Relaxed structures from a DFT study of a vacancy of Hf in HfSiO4 (I41/amd)

They can include metastable forms and reference structures, such as a clean host or a free molecule. Learned potentials proposed many of the starting structures, and made any amorphous part.

A periodic cell (Hf29O120Si30), relaxed in HSE06:
179
Lattice="9.8859 3.2953 8.9375 3.2953 -9.8859 -8.9375 -3.2953 9.8859 -8.9375" pbc="T T T"
O -0.004 1.153 -15.994
O 1.221 -3.36 -14.49
O 1.214 -0.022 -13.815
Hf 3.289 -0.016 -13.363
Si -0.002 3.239 -13.366
O 3.324 2.07 -12.98
O 3.187 -2.14 -12.895
O 0.01 2.051 -12.275
O -0.035 4.489 -12.339
Si 3.469 -3.402 -11.913
Si 3.31 3.289 -11.913
O 2.086 0.027 -11.494
O 4.507 -0.007 -11.501
O -2.071 6.593 -11.535
O 2.089 3.318 -10.85
O 2.253 -3.945 -10.839
O 4.521 3.32 -10.837
Si 3.197 -6.426 -10.574
Si 3.299 0.01 -10.402
Hf 0.014 3.285 -10.429
Hf 6.591 3.297 -10.434
O 6.591 -1.2 -10.041
O -0.004 1.21 -9.993
O 6.622 1.221 -10.013
O -0.006 5.379 -10.018
O 2.889 -4.887 -9.944
O 3.323 1.29 -9.385
O 3.273 -7.431 -9.323
O 3.263 -1.107 -9.277
O 3.291 5.39 -9.333
Si 6.615 -0.002 -8.943
Hf 3.304 3.312 -8.936
Si -0.004 6.591 -8.94
O 1.099 -3.266 -8.591
O 1.197 3.297 -8.547
O 5.396 3.305 -8.523
O 7.824 3.306 -8.525
O 5.344 -6.54 -7.851
O 4.862 -2.893 -7.94
O 7.829 -0.009 -7.865
O -1.218 6.584 -7.866
O 1.206 6.592 -7.859
O 1.197 0.005 -7.848
O 5.423 0.03 -7.849
Hf 3.328 -0.006 -7.548
Si -0.013 3.285 -7.478
Hf 3.299 6.597 -7.452
Si 6.607 3.305 -7.448
Hf 3.277 -6.656 -7.328
Si 6.404 -3.197 -7.311
O 3.301 2.07 -7.064
O 3.925 -2.258 -7.04
O 9.895 2.055 -7.044
O 3.294 4.503 -7.029
O 3.255 -4.739 -6.885
O 0.001 2.07 -6.409
O 6.62 2.097 -6.369
O -0.008 4.5 -6.416
O 6.601 4.512 -6.368
O 6.5 -4.479 -6.337
O -0.013 8.664 -6.339
O 6.67 -2.039 -6.237
Hf 6.584 -6.585 -5.953
Si 3.385 -3.476 -5.967
Hf 0.015 -0.023 -5.977
Si 3.308 3.271 -5.975
Si 9.889 3.252 -5.951
Hf 0.002 6.576 -5.958
Hf 6.595 6.598 -5.966
Hf 6.609 0.035 -5.921
O 2.131 -0.132 -5.603
O 4.526 6.589 -5.598
O 4.518 -6.707 -5.484
O 4.546 0.008 -5.532
O 8.697 0.039 -5.508
O 8.657 6.449 -5.482
O 2.093 6.619 -5.539
O 2.126 -3.191 -4.983
O 8.659 -3.335 -4.868
O 2.09 3.264 -4.908
O 4.517 3.259 -4.898
O 8.684 3.256 -4.867
O 2.077 9.865 -4.865
O 4.528 -3.416 -4.809
Hf -0.006 3.271 -4.553
Si 3.313 -0.026 -4.489
Hf 6.59 3.304 -4.465
Si 3.338 6.593 -4.507
Hf 6.594 -3.292 -4.402
Si 9.921 -0.026 -4.441
O 6.608 -5.39 -4.055
O 0.059 1.2 -4.102
O 0.123 5.341 -4.133
O 6.616 7.808 -4.057
O 6.597 -1.204 -3.988
O 6.609 1.227 -4.034
O 6.564 5.378 -4.039
O 3.398 5.363 -3.458
O 3.425 7.819 -3.453
O 9.877 -5.387 -3.403
O 9.873 -1.255 -3.397
O 3.321 -1.215 -3.38
O 3.26 1.199 -3.415
O 10.028 1.157 -3.33
Hf 3.302 -3.296 -2.983
Hf 9.859 -3.312 -3.002
Si 0.015 0.022 -2.991
Hf 3.276 3.287 -2.999
Hf 9.894 3.263 -2.95
Si 6.618 6.598 -2.981
Hf 3.298 9.892 -2.982
Si 6.604 0.022 -2.945
O 11.931 -3.392 -2.719
O 5.358 3.291 -2.565
O 7.792 3.298 -2.56
O 1.182 3.363 -2.615
O 5.39 9.897 -2.579
O 5.37 -3.289 -2.528
O 7.792 -3.314 -2.541
O 1.43 6.625 -2.049
O 5.374 0.041 -1.886
O 7.81 0.024 -1.864
O 1.206 0.052 -1.884
O 5.423 6.609 -1.873
O 7.817 6.587 -1.895
Hf 3.344 6.609 -1.611
Si 6.584 -3.286 -1.464
Hf 3.299 0.01 -1.486
Si 6.572 3.301 -1.492
Si 6.604 9.895 -1.511
Hf 9.883 -0.034 -1.383
O 9.918 -4.525 -1.074
O 3.28 -2.076 -1.071
O 9.865 -2.123 -1.09
O 3.26 2.101 -1.079
O 9.856 2.087 -1.081
O 3.229 4.529 -1.098
O 6.58 -2.069 -0.402
O 6.566 2.101 -0.402
O 6.559 4.524 -0.426
O 6.599 8.683 -0.429
O 6.606 11.118 -0.435
Si 9.898 -3.314 0.003
Hf 6.562 0.011 0.019
Si 3.252 3.326 -0.007
Si 9.878 3.286 0.008
Hf 6.587 6.594 -0.006
O 2.062 0.007 0.429
O 4.476 -0.008 0.425
O 4.11 6.61 0.375
O 8.637 6.584 0.409
O 8.587 -0.025 0.458
O 8.674 -3.308 1.061
O 11.095 -3.288 1.102
O 4.472 3.317 1.068
O 8.654 3.289 1.073
Si 3.275 -0.005 1.514
Si 9.868 -0.004 1.471
Hf 6.569 3.289 1.481
Hf 6.592 9.876 1.497
O 6.563 -1.213 1.915
O 6.543 1.218 1.915
O 6.498 5.386 1.856
O 6.486 7.785 1.865
O 9.886 -1.208 2.574
O 3.283 1.213 2.579
O 9.851 1.208 2.566
Si 6.578 0.001 2.987
Si 6.537 6.579 2.955
O 5.373 3.297 3.383
O 7.801 3.309 3.381
O 7.806 0.027 4.044
O 7.788 6.587 3.965
Hf 9.895 0.011 4.435
Si 6.59 3.291 4.457
O 9.895 2.085 4.896
O 6.599 2.084 5.54
O 8.695 3.36 7.035
Hf 9.888 3.282 8.922

A periodic cell (Hf29O120Si30, charge -2), relaxed in HSE06:
179
Lattice="9.8859 3.2953 8.9375 3.2953 -9.8859 -8.9375 -3.2953 9.8859 -8.9375" pbc="T T T"
O 0.006 1.195 -16.009
Si -0.001 0.015 -14.903
O 1.211 -3.316 -14.475
O 1.211 0.008 -13.826
Hf 3.291 -0.02 -13.389
Si -0.006 3.258 -13.413
O 3.34 -2.09 -13.006
O 3.325 2.077 -12.976
O -0.037 4.501 -12.352
O 0.007 2.078 -12.289
Si 3.322 -3.301 -11.873
Si 3.307 3.294 -11.911
O 2.083 0.011 -11.505
O 4.502 0.007 -11.5
O -2.077 6.582 -11.521
O 1.967 -3.298 -11.073
O 4.637 -3.294 -10.966
O 2.084 3.328 -10.846
O 4.517 3.321 -10.834
Si 3.299 -6.624 -10.428
Si 3.289 0.012 -10.406
Hf 0.003 3.289 -10.441
Hf 6.599 3.298 -10.431
O 6.56 -1.206 -10.046
O -0.002 1.232 -9.988
O 6.601 1.214 -10.018
O -0.011 5.374 -10.012
O 3.293 -7.927 -9.452
O 3.3 1.299 -9.391
O 3.309 -5.513 -9.306
O 3.278 -1.088 -9.264
O 3.301 5.39 -9.33
Si 6.601 -0.008 -8.95
Hf 3.293 3.316 -8.934
Si -0.003 6.582 -8.926
Hf -3.289 9.868 -8.94
O 1.124 -3.266 -8.539
O 1.19 3.309 -8.529
O 5.379 3.298 -8.519
O 7.801 3.283 -8.528
O 5.398 -6.619 -7.85
O 4.828 -2.893 -7.917
O 7.819 -0.021 -7.88
O -1.221 6.574 -7.859
O 1.211 6.581 -7.858
O 1.195 0.019 -7.843
O 5.415 0.035 -7.847
Hf 3.289 -6.566 -7.537
Hf 3.321 -0.002 -7.545
Si -0.017 3.295 -7.449
Si 6.593 3.3 -7.449
Hf 3.3 6.603 -7.445
Si 6.372 -3.203 -7.304
O 3.289 2.072 -7.055
O 3.896 -2.248 -7.021
O 9.883 2.071 -7.02
O 3.301 4.502 -7.028
O 3.256 -4.754 -6.749
O -0.003 2.08 -6.379
O 6.613 2.093 -6.368
O -0.011 4.508 -6.38
O 6.569 4.506 -6.367
O -0.005 8.666 -6.375
O 6.483 -4.483 -6.33
O 6.659 -2.043 -6.237
Hf 6.561 -6.594 -5.951
Hf 0.01 -0.013 -5.962
Si 3.301 3.276 -5.969
Hf 6.619 6.593 -5.963
Si 3.382 -3.453 -5.921
Hf 6.61 0.032 -5.924
Hf 0.004 6.589 -5.921
O 2.129 -0.13 -5.592
O 8.684 0.011 -5.555
O 2.103 6.58 -5.557
O 4.529 6.594 -5.585
O 4.539 -6.694 -5.49
O 4.544 0.01 -5.531
O 8.632 6.46 -5.488
O 8.666 -3.341 -4.864
O 2.126 -3.152 -4.94
O 2.085 3.282 -4.901
O 4.512 3.255 -4.894
O 8.669 3.329 -4.89
O 2.083 9.885 -4.865
O 4.538 -3.364 -4.78
Si 3.317 -0.031 -4.484
Hf -0.002 3.31 -4.469
Hf 6.594 3.309 -4.465
Si 3.33 6.585 -4.507
Hf 6.61 -3.288 -4.391
Si 9.884 0 -4.45
O 0.032 1.194 -4.069
O 0.05 5.375 -4.071
O 6.609 -5.379 -4.042
O 6.614 -1.197 -3.99
O 6.624 1.229 -4.038
O 6.54 5.377 -4.03
O 6.597 7.807 -4.036
O 3.379 5.359 -3.452
O 9.895 -5.375 -3.391
O 3.345 -1.218 -3.376
O 9.825 -1.248 -3.434
O 3.264 1.196 -3.418
O 9.836 1.245 -3.43
O 3.379 7.811 -3.45
Hf 3.306 -3.296 -2.967
Hf 9.904 -3.276 -2.975
Si 0.012 -0.014 -2.985
Hf 3.277 3.278 -2.994
Hf 9.887 3.278 -2.973
Si 6.584 6.594 -2.965
Hf 3.284 9.894 -2.984
Si 6.634 0.028 -2.938
O 11.979 -3.316 -2.601
O 1.21 3.267 -2.598
O 5.364 3.285 -2.562
O 7.791 3.326 -2.562
O 5.38 9.887 -2.572
O 5.383 -3.292 -2.516
O 7.81 -3.305 -2.534
O 1.23 -0.054 -1.92
O 5.385 0.04 -1.899
O 7.826 0.03 -1.852
O 5.387 6.601 -1.86
O 7.797 6.583 -1.887
Hf 3.255 6.594 -1.618
Si 6.602 -3.283 -1.458
Hf 3.306 -0.002 -1.488
Si 6.577 3.308 -1.49
Si 6.594 9.874 -1.503
Hf 10.027 0.006 -1.409
O 9.898 -4.52 -1.074
O 3.295 -2.089 -1.065
O 9.886 -2.104 -1.089
O 3.296 2.086 -1.084
O 9.857 2.112 -1.085
O 3.247 4.511 -1.107
O 6.584 -2.07 -0.395
O 6.581 2.11 -0.4
O 6.563 4.529 -0.42
O 6.587 8.655 -0.427
O 6.603 11.074 -0.415
Si 9.887 -3.3 -0.004
Hf 6.602 0.015 0.004
Si 3.287 3.312 -0.013
Si 9.879 3.301 0.007
Hf 6.582 6.593 0.003
O 2.088 -0.011 0.412
O 4.503 0.001 0.412
O 4.057 6.602 0.37
O 8.636 6.592 0.424
O 8.573 -0.017 0.516
O 8.665 -3.285 1.057
O 11.074 -3.342 1.092
O 4.505 3.331 1.061
O 8.658 3.304 1.078
Si 3.297 -0.002 1.494
Si 9.867 -0.002 1.486
Hf 6.574 3.292 1.492
Hf 6.59 9.892 1.501
O 6.55 -1.214 1.927
O 6.545 1.229 1.922
O 6.519 5.393 1.874
O 6.508 7.787 1.882
O 9.899 -1.208 2.596
O 3.313 1.207 2.571
O 9.853 1.213 2.58
Si 6.581 0.007 2.985
Si 6.555 6.585 2.978
O 5.37 3.316 3.39
O 7.796 3.311 3.389
O 7.804 0.022 4.049
O 7.797 6.588 4.014
Hf 9.895 0.005 4.442
Si 6.584 3.306 4.466
O 9.888 2.074 4.872
O 6.577 2.087 5.536
O 8.672 3.251 7.011

A periodic cell (Hf29O120Si30, charge -4), relaxed in HSE06:
179
Lattice="9.8859 3.2953 8.9375 3.2953 -9.8859 -8.9375 -3.2953 9.8859 -8.9375" pbc="T T T"
O -0.003 1.233 -16.006
Si -0.006 0.044 -14.914
O 1.202 -3.286 -14.481
O 1.209 0.027 -13.839
Hf 3.292 -0.016 -13.402
Si -0.007 3.281 -13.413
O 3.294 -2.082 -13.039
O 3.317 2.085 -12.981
O -0.001 2.082 -12.309
O -0.011 4.498 -12.331
Si 3.294 -3.296 -11.911
Hf 0.005 -0.01 -11.923
Si 3.296 3.304 -11.915
O 2.083 0.009 -11.53
O 4.504 0.002 -11.526
O -2.082 6.592 -11.484
O 1.951 -3.292 -11.089
O 2.073 3.336 -10.855
O 4.517 3.342 -10.852
Si 3.295 -6.612 -10.426
Si 3.293 0.021 -10.426
Hf -0.007 3.294 -10.44
Hf 6.589 3.295 -10.432
O 6.614 -1.189 -10.031
O 0.002 1.224 -10.001
O 6.579 1.223 -10.009
O -0.008 5.376 -10.01
O 3.293 -7.915 -9.46
O 3.296 1.324 -9.46
O 3.299 -5.49 -9.316
O 3.289 -1.101 -9.316
O 3.296 5.381 -9.34
Hf 3.296 -9.878 -8.931
Si 6.591 0.003 -8.939
Hf 3.293 3.287 -8.931
Si -0.001 6.59 -8.937
O 1.1 -3.3 -8.559
O 5.489 -3.291 -8.558
O 1.208 3.302 -8.527
O 5.381 3.301 -8.523
O 7.798 3.289 -8.523
O 7.814 -0.003 -7.873
O -1.215 6.597 -7.864
O 1.213 6.584 -7.864
O 5.4 -6.615 -7.844
O 1.188 0.024 -7.844
O 5.402 0.023 -7.845
Hf 3.292 -6.459 -7.519
Hf 3.296 -0.132 -7.519
Si -0.005 3.291 -7.454
Si 6.611 -3.295 -7.449
Si 6.589 3.295 -7.446
Hf 3.295 6.585 -7.435
O 3.295 2.062 -7.069
O 9.879 2.093 -7.02
O 3.299 4.497 -7.02
O 3.29 -4.639 -6.785
O 3.298 -1.952 -6.785
O -0.018 2.085 -6.374
O 6.611 2.085 -6.37
O -0.003 4.509 -6.391
O 6.567 4.505 -6.37
O 0 8.672 -6.391
O 6.591 -4.506 -6.349
O 6.599 -2.085 -6.344
Hf 6.568 -6.585 -5.952
Si 3.294 -3.296 -5.964
Hf 0.02 -0.006 -5.952
Hf 6.58 -0.007 -5.951
Si 3.299 3.251 -5.976
Hf 6.599 6.597 -5.951
Hf -0.001 6.59 -5.937
O 8.671 -0.001 -5.566
O 4.507 6.591 -5.566
O 4.533 -6.655 -5.497
O 2.055 0.064 -5.497
O 4.548 0.066 -5.492
O 8.631 6.524 -5.492
O 2.091 6.581 -5.544
O 8.675 -3.318 -4.894
O 4.513 3.246 -4.897
O 2.084 3.268 -4.901
O 8.666 3.344 -4.897
O 2.077 9.887 -4.883
O 2.081 -3.295 -4.835
O 4.508 -3.296 -4.835
Hf 6.574 -3.293 -4.472
Si 3.3 0.014 -4.476
Si 9.87 0.006 -4.462
Hf 0.001 3.31 -4.465
Hf 6.589 3.295 -4.469
Si 3.308 6.584 -4.462
O 6.59 -5.373 -4.054
O -0.002 5.377 -4.102
O 6.617 -1.21 -4.036
O -0.024 1.21 -4.043
O 6.639 1.219 -4.04
O 6.54 5.371 -4.04
O 6.562 7.8 -4.036
O 9.898 -5.377 -3.396
O 3.304 -1.203 -3.393
O 9.821 -1.239 -3.44
O 3.294 1.213 -3.371
O 9.818 1.253 -3.445
O 3.361 5.337 -3.445
O 3.358 7.829 -3.44
Hf 3.294 -3.296 -3
Hf 9.89 -3.275 -2.985
Si 6.634 0.005 -2.961
Hf 3.288 3.305 -2.986
Si 6.545 6.585 -2.961
Hf 3.288 9.865 -2.985
O 7.8 -3.313 -2.563
O 11.97 -3.297 -2.588
O 1.21 3.286 -2.593
O 5.38 3.273 -2.568
O 7.799 3.317 -2.568
O 5.379 9.903 -2.563
O 5.375 -3.297 -2.547
O 1.342 6.586 -2.152
O 1.22 -0.041 -1.918
O 5.388 0.005 -1.917
O 7.823 0.001 -1.868
O 5.356 6.589 -1.868
O 7.791 6.585 -1.917
Si 6.593 -3.299 -1.483
Hf 3.3 0 -1.502
Si 6.589 3.295 -1.491
Si 6.586 9.889 -1.483
Hf 10.017 0.002 -1.418
Hf 3.162 6.589 -1.418
O 9.895 -4.519 -1.071
O 3.301 -2.082 -1.073
O 9.861 -2.106 -1.093
O 3.291 2.071 -1.064
O 9.861 2.108 -1.092
O 3.318 4.482 -1.092
O 6.583 -2.086 -0.41
O 6.583 2.086 -0.414
O 6.596 4.504 -0.414
O 6.596 8.676 -0.41
O 6.587 11.095 -0.403
Si 9.883 -3.298 -0.002
Hf 6.598 -0.002 -0.006
Si 3.297 3.293 0.002
Si 9.882 3.297 0.002
Hf 6.581 6.592 -0.006
O 2.084 -0.007 0.411
O 4.504 0.002 0.403
O 8.675 6.588 0.403
O 8.561 0.001 0.522
O 4.618 6.589 0.523
O 8.66 -3.292 1.064
O 11.072 -3.319 1.093
O 4.518 3.305 1.071
O 8.661 3.285 1.071
Si 3.297 0.004 1.484
Si 9.863 -0.001 1.489
Hf 6.589 3.295 1.494
Hf 6.589 9.891 1.503
O 6.548 -1.221 1.918
O 6.542 1.223 1.915
O 6.636 5.367 1.915
O 6.631 7.811 1.918
O 9.875 -1.211 2.593
O 3.311 1.21 2.564
O 9.883 1.21 2.588
Si 6.58 0.002 2.978
Si 6.599 6.588 2.978
O 5.376 3.308 3.396
O 7.803 3.282 3.396
O 7.799 0.023 4.043
O 7.807 6.589 4.055
Hf 9.9 -0.003 4.465
Si 6.589 3.295 4.469
O 9.884 2.078 4.883
O 6.576 2.081 5.542
Si 9.883 3.286 5.96
O 8.662 3.248 7.023

A periodic cell (Hf29O120Si30), relaxed in DD-r2SCAN (26.9% exact exchange):
179
Lattice="9.8282 3.2761 8.9057 3.2761 -9.8282 -8.9057 -3.2761 9.8282 -8.9057" pbc="T T T"
O -0.002 1.15 -15.929
O 1.218 -3.34 -14.434
O 1.211 -0.021 -13.767
Hf 3.272 -0.019 -13.313
Si 0 3.22 -13.318
O 3.306 2.054 -12.929
O 3.163 -2.128 -12.839
O -0.034 4.466 -12.299
O 0.01 2.038 -12.234
Si 3.443 -3.384 -11.863
Si 3.291 3.267 -11.869
Hf 0.01 -0.032 -11.844
O 4.486 -0.012 -11.455
O -2.055 6.555 -11.489
O 2.074 0.027 -11.447
O 2.238 -3.933 -10.792
O 2.075 3.296 -10.814
O 4.496 3.297 -10.8
Si 3.181 -6.404 -10.531
Si 3.283 0.001 -10.363
Hf 0.011 3.265 -10.388
Hf 6.554 3.276 -10.395
O 6.554 -1.197 -9.997
O -0.003 1.204 -9.951
O 6.585 1.214 -9.972
O -0.004 5.346 -9.977
O 2.871 -4.873 -9.9
O 3.308 1.274 -9.353
O 3.255 -7.414 -9.293
O 3.273 5.353 -9.301
O 3.246 -1.113 -9.249
Si 6.578 -0.002 -8.909
Hf 3.284 3.286 -8.902
Si 0 6.551 -8.906
O 1.108 -3.247 -8.553
O 1.191 3.276 -8.511
O 5.363 3.283 -8.487
O 7.781 3.287 -8.491
O 4.853 -2.873 -7.916
O 5.311 -6.504 -7.829
O 1.194 0.004 -7.823
O 5.393 0.027 -7.822
O 7.787 -0.008 -7.838
O -1.21 6.546 -7.84
O 1.204 6.552 -7.833
Hf 3.311 -0.019 -7.52
Si -0.016 3.265 -7.45
Si 6.57 3.285 -7.421
Hf 3.281 6.555 -7.424
Hf 3.259 -6.616 -7.303
Si 6.384 -3.179 -7.287
O 3.916 -2.242 -7.02
O 3.281 2.05 -7.032
O 9.84 2.044 -7.014
O 3.276 4.474 -6.999
O 3.241 -4.706 -6.86
O 0.001 2.055 -6.388
O -0.005 4.475 -6.394
O 6.468 -4.456 -6.321
O 6.585 2.083 -6.349
O 6.566 4.487 -6.348
O -0.01 8.611 -6.318
O 6.64 -2.027 -6.219
Hf 0.018 -0.023 -5.954
Si 3.289 3.247 -5.953
Hf 6.548 -6.548 -5.93
Si 3.37 -3.448 -5.95
Hf 6.575 0.035 -5.898
Si 9.834 3.233 -5.927
Hf 0.004 6.536 -5.934
Hf 6.559 6.559 -5.943
O 2.121 -0.138 -5.578
O 4.502 6.548 -5.571
O 4.495 -6.665 -5.461
O 4.524 0.004 -5.507
O 8.648 0.043 -5.481
O 8.608 6.414 -5.46
O 2.079 6.579 -5.512
O 2.116 -3.165 -4.973
O 8.609 -3.316 -4.851
O 2.078 3.244 -4.891
O 4.494 3.238 -4.883
O 8.634 3.235 -4.851
O 2.066 9.805 -4.851
O 4.506 -3.391 -4.798
Si 3.297 -0.029 -4.472
Hf -0.005 3.251 -4.534
Si 3.319 6.553 -4.488
Hf 6.559 -3.274 -4.385
Si 9.867 -0.026 -4.424
Hf 6.554 3.285 -4.447
O 0.065 1.193 -4.083
O 0.119 5.307 -4.108
O 6.57 -5.358 -4.035
O 6.564 -1.2 -3.968
O 6.574 1.22 -4.014
O 6.528 5.345 -4.021
O 6.579 7.764 -4.038
O 9.82 -5.356 -3.393
O 3.306 -1.21 -3.368
O 9.822 -1.249 -3.388
O 3.245 1.193 -3.407
O 3.377 5.328 -3.445
O 3.403 7.772 -3.44
O 9.979 1.151 -3.319
Hf 3.286 -3.277 -2.972
Hf 9.803 -3.294 -2.989
Si 0.018 0.022 -2.979
Hf 3.259 3.266 -2.987
Si 6.581 6.56 -2.969
Hf 3.281 9.832 -2.97
Si 6.573 0.021 -2.932
O 11.863 -3.379 -2.702
O 1.18 3.34 -2.595
O 5.327 3.272 -2.55
O 5.359 9.838 -2.564
O 5.339 -3.272 -2.515
O 7.751 -3.298 -2.526
O 7.75 3.279 -2.545
O 1.417 6.583 -2.039
O 5.348 0.039 -1.88
O 7.775 0.023 -1.861
O 1.205 0.054 -1.881
O 7.772 6.549 -1.89
O 5.388 6.571 -1.873
Hf 3.325 6.57 -1.601
Si 6.548 -3.27 -1.456
Hf 3.285 0.008 -1.479
Si 6.535 3.282 -1.485
Si 6.568 9.841 -1.504
Hf 9.84 -0.034 -1.377
O 9.86 -4.502 -1.065
O 3.265 -2.063 -1.062
O 9.811 -2.11 -1.082
O 3.245 2.087 -1.071
O 9.801 2.072 -1.071
O 3.213 4.507 -1.085
O 6.545 -2.058 -0.403
O 6.532 2.086 -0.403
O 6.52 4.499 -0.426
O 6.562 8.633 -0.429
O 6.571 11.06 -0.437
Si 9.842 -3.295 0.004
Hf 0.005 0.002 -0.016
Hf 6.531 0.01 0.02
Si 3.235 3.306 -0.005
Si 9.822 3.266 0.01
Hf 6.535 6.558 -0.002
O 2.054 0.008 0.432
O 4.458 -0.01 0.429
O 8.581 6.547 0.415
O 4.116 6.573 0.38
O 8.547 -0.027 0.46
O 8.625 -3.29 1.055
O 11.036 -3.269 1.093
O 4.449 3.295 1.063
O 8.604 3.27 1.067
Si 3.261 -0.007 1.51
Si 9.821 -0.005 1.467
Hf 6.533 3.269 1.478
Hf 6.558 9.822 1.491
O 6.53 -1.209 1.914
O 6.511 1.211 1.913
O 6.459 5.353 1.857
O 6.448 7.743 1.867
O 9.835 -1.204 2.562
O 3.267 1.206 2.567
O 9.795 1.202 2.554
Si 6.501 6.542 2.947
Si 6.544 -0.002 2.977
O 5.343 3.275 3.376
O 7.76 3.29 3.375
O 7.747 6.548 3.949
O 7.765 0.024 4.028
Hf 9.841 0.01 4.42
Si 6.554 3.271 4.443
O 9.839 2.07 4.884
O 6.563 2.068 5.517
O 8.644 3.343 7.006

A periodic cell (Hf29O120Si30, charge -2), relaxed in DD-r2SCAN (26.9% exact exchange):
179
Lattice="9.8282 3.2761 8.9057 3.2761 -9.8282 -8.9057 -3.2761 9.8282 -8.9057" pbc="T T T"
O 0.007 1.191 -15.951
Si 0.001 0.016 -14.852
O 1.207 -3.297 -14.42
O 1.208 0.009 -13.783
Si -0.005 3.238 -13.368
Hf 3.274 -0.021 -13.343
O 3.323 -2.078 -12.959
O 3.306 2.061 -12.928
O 0.006 2.066 -12.251
O -0.037 4.478 -12.317
Si 3.286 3.273 -11.87
Si 3.304 -3.283 -11.832
O 2.071 0.006 -11.462
O 4.48 0.003 -11.457
O -2.061 6.544 -11.48
O 1.955 -3.28 -11.041
O 4.611 -3.275 -10.931
O 2.069 3.306 -10.812
O 4.491 3.299 -10.8
Si 3.282 -6.578 -10.392
Si 3.272 0.002 -10.372
Hf -0.002 3.27 -10.404
Hf 6.56 3.277 -10.396
O 6.525 -1.204 -10.004
O -0.001 1.226 -9.95
O 6.564 1.206 -9.981
O -0.011 5.341 -9.975
O 3.275 -7.875 -9.423
O 3.282 1.283 -9.363
O 3.292 -5.473 -9.276
O 3.283 5.354 -9.302
O 3.263 -1.094 -9.238
Si 6.564 -0.009 -8.919
Hf 3.272 3.291 -8.904
Si -0.002 6.543 -8.896
Hf -3.268 9.812 -8.91
O 1.129 -3.243 -8.507
O 1.182 3.288 -8.497
O 5.346 3.275 -8.487
O 7.758 3.264 -8.496
O 4.823 -2.874 -7.899
O 7.777 -0.021 -7.857
O 5.368 -6.585 -7.826
O 1.192 0.017 -7.822
O 5.385 0.033 -7.823
O -1.214 6.535 -7.836
O 1.207 6.54 -7.836
Hf 3.272 -6.527 -7.513
Hf 3.303 -0.014 -7.52
Si -0.022 3.275 -7.425
Si 6.555 3.28 -7.424
Hf 3.282 6.56 -7.42
Si 6.358 -3.186 -7.284
O 3.892 -2.234 -7.006
O 3.27 2.051 -7.028
O 9.827 2.059 -6.993
O 3.282 4.472 -7.002
O 3.244 -4.721 -6.727
O -0.004 2.065 -6.362
O 6.576 2.078 -6.351
O -0.011 4.482 -6.362
O 6.53 4.48 -6.351
O -0.002 8.613 -6.359
O 6.453 -4.461 -6.318
O 6.63 -2.031 -6.221
Si 3.283 3.251 -5.951
Hf 6.526 -6.558 -5.932
Si 3.368 -3.424 -5.908
Hf 0.012 -0.012 -5.942
Hf 6.574 0.032 -5.905
Hf 0.006 6.549 -5.902
Hf 6.582 6.554 -5.945
O 2.118 -0.136 -5.571
O 4.506 6.554 -5.562
O 4.515 -6.655 -5.469
O 4.521 0.004 -5.509
O 8.634 0.013 -5.533
O 8.585 6.422 -5.47
O 2.091 6.539 -5.535
O 2.116 -3.124 -4.935
O 4.489 3.233 -4.883
O 2.073 3.261 -4.889
O 8.618 3.311 -4.879
O 2.073 9.826 -4.855
O 4.517 -3.339 -4.773
O 8.616 -3.324 -4.85
Si 3.299 -0.033 -4.47
Hf 0 3.29 -4.455
Hf 6.557 3.289 -4.452
Si 3.312 6.545 -4.492
Hf 6.574 -3.269 -4.377
Si 9.827 0 -4.435
O 0.036 1.189 -4.052
O 0.053 5.342 -4.054
O 6.57 -5.347 -4.026
O 6.579 -1.193 -3.973
O 6.588 1.223 -4.021
O 6.503 5.344 -4.016
O 6.562 7.764 -4.022
O 9.839 -5.344 -3.384
O 3.328 -1.213 -3.367
O 9.767 -1.242 -3.426
O 3.246 1.19 -3.413
O 9.778 1.238 -3.422
O 3.36 5.325 -3.443
O 3.359 7.765 -3.441
Hf 3.289 -3.277 -2.96
Hf 9.848 -3.258 -2.964
Si 0.013 -0.014 -2.975
Hf 3.259 3.258 -2.986
Hf 9.83 3.259 -2.964
Si 6.548 6.556 -2.959
Hf 3.268 9.834 -2.976
Si 6.599 0.027 -2.929
O 11.909 -3.295 -2.589
O 1.207 3.251 -2.585
O 5.332 3.266 -2.551
O 7.748 3.308 -2.551
O 5.349 9.829 -2.56
O 5.351 -3.276 -2.505
O 7.767 -3.289 -2.522
O 1.226 -0.052 -1.918
O 5.356 0.04 -1.897
O 7.786 0.028 -1.851
O 7.75 6.544 -1.885
O 5.353 6.563 -1.865
Hf 3.24 6.555 -1.61
Si 6.564 -3.267 -1.454
Hf 3.289 -0.002 -1.485
Si 6.54 3.288 -1.486
Si 6.558 9.817 -1.499
Hf 9.967 0.005 -1.404
O 9.841 -4.497 -1.067
O 3.278 -2.076 -1.059
O 9.829 -2.091 -1.083
O 3.279 2.073 -1.08
O 9.797 2.098 -1.079
O 3.23 4.489 -1.095
O 6.546 -2.059 -0.4
O 6.546 2.094 -0.405
O 6.523 4.503 -0.424
O 6.549 8.604 -0.431
O 6.568 11.012 -0.419
Si 9.831 -3.282 -0.005
Hf 6.567 0.013 0.003
Si 3.27 3.291 -0.014
Si 9.823 3.281 0.006
Hf 6.525 6.555 0.004
O 2.077 -0.01 0.413
O 4.481 0.001 0.412
O 4.073 6.565 0.374
O 8.578 6.553 0.427
O 8.532 -0.02 0.512
O 8.614 -3.267 1.048
O 11.012 -3.324 1.082
O 4.483 3.309 1.052
O 8.607 3.286 1.069
Si 3.281 -0.003 1.486
Si 9.82 -0.002 1.478
Hf 6.538 3.272 1.485
Hf 6.554 9.834 1.495
O 6.516 -1.21 1.921
O 6.512 1.221 1.917
O 6.48 5.358 1.872
O 6.468 7.744 1.881
O 9.848 -1.202 2.58
O 3.298 1.2 2.557
O 9.795 1.208 2.564
Si 6.546 0.005 2.972
Si 6.519 6.546 2.967
O 5.339 3.294 3.381
O 7.755 3.292 3.38
O 7.764 0.019 4.029
O 7.755 6.549 3.995
Hf 9.842 0.006 4.423
Si 6.548 3.285 4.449
O 9.832 2.061 4.858
O 6.541 2.072 5.511
O 8.622 3.234 6.981
